Relaxed surfaces of BaPt4Ge12 (Im-3)

Miller indices refer to the conventional cell with roughly a = 8.7 Å. A slab's termination, or an adsorbate's site, needn't be the most stable one. Unless it was free, the lattice is the bulk crystal's, which may come from another functional.

A (100) slab (2 Ba, 24 Ge and 8 Pt atoms), relaxed in RPBE with the first 17 atoms held:
34
Lattice="8.8655 0 0 0 8.8655 0 0 0 23.3906" pbc="T T F"
Ge 0 1.299 6.725
Ge 0 7.566 6.725
Ge 1.313 4.433 6.984
Ge 7.553 4.433 6.984
Pt 2.173 2.2 7.652
Pt 6.693 2.2 7.652
Pt 2.173 6.665 7.652
Pt 6.693 6.665 7.652
Ge 3.164 0 8.455
Ge 5.701 0 8.455
Ge 4.433 3.077 8.533
Ge 4.433 5.789 8.533
Ba 0 0 9.808
Ge 1.356 3.158 9.808
Ge 7.51 3.158 9.808
Ge 1.356 5.708 9.808
Ge 7.51 5.708 9.808
Ge 4.433 3.064 11.064
Ge 4.433 5.802 11.064
Ge 3.154 0 11.152
Ge 5.711 0 11.152
Pt 2.201 2.214 12.09
Pt 6.664 2.214 12.09
Pt 2.201 6.651 12.09
Pt 6.664 6.651 12.09
Ge 1.246 4.433 12.509
Ge 7.62 4.433 12.509
Ge 0 1.256 12.894
Ge 0 7.61 12.894
Ba 4.433 4.433 14.093
Ge 3.122 1.226 14.181
Ge 5.743 1.226 14.181
Ge 3.122 7.639 14.181
Ge 5.743 7.639 14.181

A (100) slab with H added as an adsorbate (2 Ba, 24 Ge, 1 H and 8 Pt atoms), relaxed in RPBE with the first 17 atoms held:
35
Lattice="8.8655 0 0 0 8.8655 0 0 0 23.3906" pbc="T T F"
Ge 0 1.299 6.725
Ge 0 7.566 6.725
Ge 1.313 4.433 6.984
Ge 7.553 4.433 6.984
Pt 2.173 2.2 7.652
Pt 6.693 2.2 7.652
Pt 2.173 6.665 7.652
Pt 6.693 6.665 7.652
Ge 3.164 0 8.455
Ge 5.701 0 8.455
Ge 4.433 3.077 8.533
Ge 4.433 5.789 8.533
Ba 0 0 9.808
Ge 1.356 3.158 9.808
Ge 7.51 3.158 9.808
Ge 1.356 5.708 9.808
Ge 7.51 5.708 9.808
Ge 4.448 5.802 11.048
Ge 4.419 3.041 11.058
Ge 5.718 8.838 11.104
Ge 3.161 0.038 11.154
Pt 2.197 2.219 12.101
Pt 6.652 2.171 12.084
Pt 6.683 6.629 12.075
Pt 2.229 6.668 12.084
Ge 7.615 4.39 12.549
Ge 1.245 4.455 12.538
Ge 0.004 1.243 12.911
Ge 0.013 7.603 12.901
Ge 5.487 1.125 14.03
Ge 3.397 7.815 13.987
Ba 4.41 4.451 14.076
Ge 5.977 7.572 14.269
Ge 2.929 1.347 14.409
H 6.312 6.836 15.641

A (100) slab with H added as an adsorbate (2 Ba, 24 Ge, 1 H and 8 Pt atoms), relaxed in RPBE with the first 17 atoms held:
35
Lattice="8.8655 0 0 0 8.8655 0 0 0 23.3906" pbc="T T F"
Ge 3.116 1.227 6.75
Ge 5.75 1.227 6.75
Ba 4.433 4.433 6.789
Ge 3.116 7.638 6.75
Ge 5.75 7.638 6.75
Ge 0 1.26 8.021
Ge 0 7.606 8.021
Ge 1.248 4.433 8.387
Ge 7.618 4.433 8.387
Pt 2.216 2.216 8.866
Pt 6.649 2.216 8.866
Pt 2.216 6.649 8.866
Pt 6.649 6.649 8.866
Ge 3.158 0 9.727
Ge 5.708 0 9.727
Ge 4.433 3.077 9.808
Ge 4.433 5.789 9.808
Ge 1.292 3.12 11.078
Ge 7.574 3.12 11.077
Ge 1.299 5.715 11.069
Ge 7.568 5.715 11.069
Ba 0.001 8.829 11.196
Ge 3.176 0.042 12.424
Ge 5.691 0.041 12.424
Ge 4.434 3.06 12.378
Ge 4.434 5.773 12.374
Pt 2.141 2.207 13.237
Pt 6.728 2.205 13.237
Pt 2.194 6.701 13.181
Pt 6.674 6.7 13.182
Ge 1.327 4.471 13.837
Ge 7.542 4.47 13.838
Ge 0.002 1.307 14.21
Ge 0.001 7.559 14.274
H 0.002 7.165 15.797

A (100) slab with H added as an adsorbate (2 Ba, 24 Ge, 1 H and 8 Pt atoms), relaxed in RPBE with the first 17 atoms held:
35
Lattice="8.8655 0 0 0 8.8655 0 0 0 23.3906" pbc="T T F"
Ge 3.116 1.227 6.75
Ge 5.75 1.227 6.75
Ba 4.433 4.433 6.789
Ge 3.116 7.638 6.75
Ge 5.75 7.638 6.75
Ge 0 1.26 8.021
Ge 0 7.606 8.021
Ge 1.248 4.433 8.387
Ge 7.618 4.433 8.387
Pt 2.216 2.216 8.866
Pt 6.649 2.216 8.866
Pt 2.216 6.649 8.866
Pt 6.649 6.649 8.866
Ge 3.158 0 9.727
Ge 5.708 0 9.727
Ge 4.433 3.077 9.808
Ge 4.433 5.789 9.808
Ba 8.836 0.039 11.09
Ge 1.312 3.162 11.064
Ge 7.59 3.205 11.065
Ge 1.239 5.753 11.069
Ge 7.514 5.826 11.149
Ge 3.115 0.025 12.427
Ge 5.649 0.036 12.439
Ge 4.39 3.11 12.369
Ge 4.37 5.846 12.385
Pt 2.128 2.228 13.22
Pt 6.659 2.233 13.186
Pt 2.107 6.706 13.217
Pt 6.588 6.732 13.389
Ge 1.255 4.47 13.843
Ge 7.492 4.467 13.82
Ge 8.823 1.347 14.165
Ge 8.811 7.634 14.168
H 5.888 7.236 14.75

A (100) slab (2 Ba, 24 Ge and 8 Pt atoms), relaxed in RPBE with the first 17 atoms held:
34
Lattice="8.8655 0 0 0 8.8655 0 0 0 23.3906" pbc="T T F"
Ge 0 1.299 6.725
Ge 0 7.566 6.725
Ge 1.313 4.433 6.984
Ge 7.553 4.433 6.984
Pt 2.173 2.2 7.652
Pt 6.693 2.2 7.652
Pt 2.173 6.665 7.652
Pt 6.693 6.665 7.652
Ge 3.164 0 8.455
Ge 5.701 0 8.455
Ge 4.433 3.077 8.533
Ge 4.433 5.789 8.533
Ba 0 0 9.808
Ge 1.356 3.158 9.808
Ge 7.51 3.158 9.808
Ge 1.356 5.708 9.808
Ge 7.51 5.708 9.808
Ge 3.155 0.048 11.139
Ge 4.421 3.06 11.059
Ge 4.452 5.812 11.06
Ge 5.716 8.819 11.165
Pt 2.201 2.232 12.1
Pt 6.657 2.191 12.071
Pt 6.677 6.632 12.104
Pt 2.215 6.683 12.067
Ge 7.625 4.399 12.538
Ge 1.26 4.47 12.536
Ge 0.006 1.259 12.907
Ge 0.001 7.609 12.906
Ge 5.402 1.037 13.915
Ge 3.435 7.883 13.903
Ba 4.435 4.447 14.101
Ge 5.976 7.52 14.429
Ge 2.852 1.391 14.465
